Relaxed surfaces of V5Al2C3 (R-3m)

Miller indices refer to the conventional cell with roughly a = 2.9 Å, c = 46.3 Å. A slab's termination, or an adsorbate's site, needn't be the most stable one. Unless it was free, the lattice is the bulk crystal's, which may come from another functional.

A (0001) slab (2 Al, 3 C and 5 V atoms), relaxed in r2SCAN with the first 3 atoms held:
10
Lattice="2.8987 0 0 -1.4493 2.5103 0 0 0 27.8752" pbc="T T F"
V 0 0 11.669
Al 0 1.674 13.823
V 0 0 15.981
Al 0 0 7.293
V 0 1.674 9.426
C 1.449 0.837 10.549
C 1.449 0.837 17.047
V 0 1.674 18.272
C 0 0 19.545
V 1.449 0.837 20.528

A (01-12) slab (10 Al, 15 C and 25 V atoms), relaxed in r2SCAN:
50
Lattice="2.8987 0 0 0 15.5633 0 0 0 28.5744" pbc="T T F"
Al 0 4.411 7.448
V 1.449 2.203 8.108
C 0 0.961 8.504
V 1.449 6.422 8.571
C 0 7.604 9.212
V 1.449 15.343 9.39
Al 1.449 4.155 9.901
C 0 13.938 9.897
V 1.449 8.481 10.257
V 0 1.921 10.388
V 1.449 12.895 10.694
V 0 6.229 10.874
C 1.449 0.751 11.099
Al 0 10.612 11.233
C 1.449 7.268 11.82
V 0 15.037 11.829
Al 0 3.889 12.308
C 1.449 13.714 12.468
V 0 8.275 12.768
V 1.449 1.661 12.872
V 0 12.554 13.203
V 1.449 5.951 13.326
C 0 0.508 13.594
Al 1.449 10.329 13.764
C 0 6.972 14.287
V 1.449 14.753 14.287
Al 1.449 3.615 14.81
C 0 13.436 14.98
V 1.449 7.992 15.249
V 0 1.39 15.372
V 1.449 12.282 15.703
V 0 5.668 15.807
C 1.449 0.229 16.106
Al 0 10.054 16.266
V 0 14.47 16.746
C 1.449 6.675 16.754
Al 0 3.332 17.342
C 1.449 13.193 17.476
V 0 7.715 17.7
V 1.449 1.049 17.881
V 0 12.022 18.186
V 1.449 5.463 18.318
C 0 0.006 18.678
Al 1.449 9.789 18.673
V 1.449 14.164 19.184
C 0 6.339 19.363
V 1.449 7.522 20.004
C 0 12.983 20.071
V 1.449 11.74 20.467
Al 0 9.532 21.127

A (01-15) slab (10 Al, 15 C and 25 V atoms), relaxed in r2SCAN with the first 20 atoms held:
50
Lattice="2.8987 0 0 1.4493 16.0287 0 0 0 27.8221" pbc="T T F"
V 1.449 12.054 11.974
Al 2.899 3 12.127
C 1.449 6.376 12.173
Al 2.899 9.753 12.219
V 1.449 0.698 12.371
C 1.449 15.474 12.899
V 2.899 7.236 13.272
V 2.899 14.063 13.384
V 1.449 4.861 13.497
C 1.449 12.652 13.87
V 2.899 11.399 14.398
Al 1.449 2.344 14.55
C 2.899 5.721 14.596
Al 1.449 9.097 14.642
V 2.899 0.043 14.794
C 2.899 14.819 15.322
V 1.449 6.581 15.695
V 1.449 13.408 15.808
V 2.899 4.206 15.92
C 2.899 11.997 16.293
Al 2.899 4.22 7.404
V 1.449 1.938 7.733
C 2.899 0.653 7.942
V 2.899 15.383 8.64
V 1.449 6.034 8.823
C 1.449 13.912 8.92
C 2.899 7.079 9.644
V 2.899 12.766 9.552
Al 1.449 3.602 9.792
Al 1.449 10.451 9.805
V 2.899 1.322 9.952
C 1.449 0.06 10.476
V 1.449 7.842 10.784
V 1.449 14.714 11.002
V 2.899 5.486 11.095
C 2.899 13.311 11.436
V 1.449 10.745 16.842
Al 2.899 1.651 17.009
C 1.449 5.073 17.001
Al 2.899 8.428 17.046
V 2.899 15.352 17.214
C 1.449 14.2 17.845
V 2.899 12.733 18.126
V 2.899 5.931 18.155
V 1.449 3.588 18.3
C 1.449 11.444 18.837
V 2.899 10.166 19.067
C 2.899 4.249 19.498
Al 1.449 7.921 19.453
V 1.449 5.322 20.233

A (10-11) slab (10 Al, 15 C and 25 V atoms), relaxed in r2SCAN with the first 25 atoms held:
50
Lattice="2.8987 0 0 -1.4493 15.4956 0 0 0 29.1302" pbc="T T F"
V 1.449 0.136 11.582
Al 0 11.173 11.823
V 0 6.79 12.06
V 0 2.484 12.293
C 1.449 14.443 12.485
C 1.449 7.951 12.836
C 1.449 1.459 13.187
V 0 13.418 13.378
V 0 9.112 13.611
Al 0 4.73 13.848
V 0 0.271 14.089
Al 1.449 11.308 14.33
V 1.449 6.926 14.567
V 1.449 2.62 14.8
C 0 14.578 14.991
C 0 8.087 15.342
C 0 1.595 15.693
V 1.449 13.553 15.885
V 1.449 9.247 16.118
Al 1.449 4.865 16.355
V 1.449 0.407 16.596
Al 0 11.444 16.837
V 0 7.062 17.074
V 0 2.756 17.307
C 1.449 14.714 17.498
V 0 2.169 7.526
C 1.449 1.042 8.084
Al 0 4.555 8.875
V 0 0.032 9.183
V 1.449 2.339 9.743
V 1.449 6.673 9.749
C 0 14.224 9.896
C 0 7.925 10.218
C 0 1.307 10.677
V 1.449 13.336 10.861
V 1.449 8.941 11.127
Al 1.449 4.561 11.345
C 1.449 8.206 17.834
C 1.449 1.802 18.266
V 0 13.699 18.399
V 0 9.375 18.606
Al 0 5.037 18.858
V 0 0.514 18.995
Al 1.449 11.575 19.245
V 1.449 7.226 19.57
C 0 14.976 20.078
C 0 8.262 20.457
V 1.449 13.816 20.678
V 1.449 9.536 20.909
Al 0 11.722 21.682
